Relaxed structures from a DFT study of gaseous Co(allyl); name: (allyl)cobalt

They can include metastable forms and fragments. An ion may have rearranged or come apart. Learned potentials proposed many of the starting structures.

The neutral form of Co(allyl) (3 C, 1 Co and 5 H atoms, triplet), relaxed in ωB97X-D3(BJ):
9
pbc="F F F"
Co -0.333 -1.093 1.163
C 0.093 -0.913 -0.879
C -0.38 0.267 -0.246
C 0.238 0.899 0.866
H 1.168 -1.083 -0.944
H -0.482 -1.324 -1.701
H -1.394 0.587 -0.494
H -0.234 1.779 1.288
H 1.325 0.881 0.947

The cation of Co(allyl) (3 C, 1 Co and 5 H atoms, charge +1, doublet), relaxed in ωB97X-D3(BJ):
9
pbc="F F F"
Co -0.335 -1.109 1.098
C 0.111 -0.812 -0.908
C -0.417 0.339 -0.296
C 0.243 0.866 0.828
H 1.184 -0.999 -0.888
H -0.46 -1.349 -1.657
H -1.424 0.669 -0.538
H -0.225 1.636 1.432
H 1.323 0.759 0.929

The anion of Co(allyl) (3 C, 1 Co and 5 H atoms, charge -1, quartet), relaxed in ωB97X-D3(BJ):
9
pbc="F F F"
Co 0.775 -1.514 -0.333
C 0.6 0.612 -0.948
C 0.177 0.307 0.364
C -0.901 -0.522 0.742
H -0.109 0.582 -1.773
H 1.458 1.26 -1.09
H 0.853 0.611 1.168
H -1.749 -0.658 0.074
H -1.103 -0.679 1.796
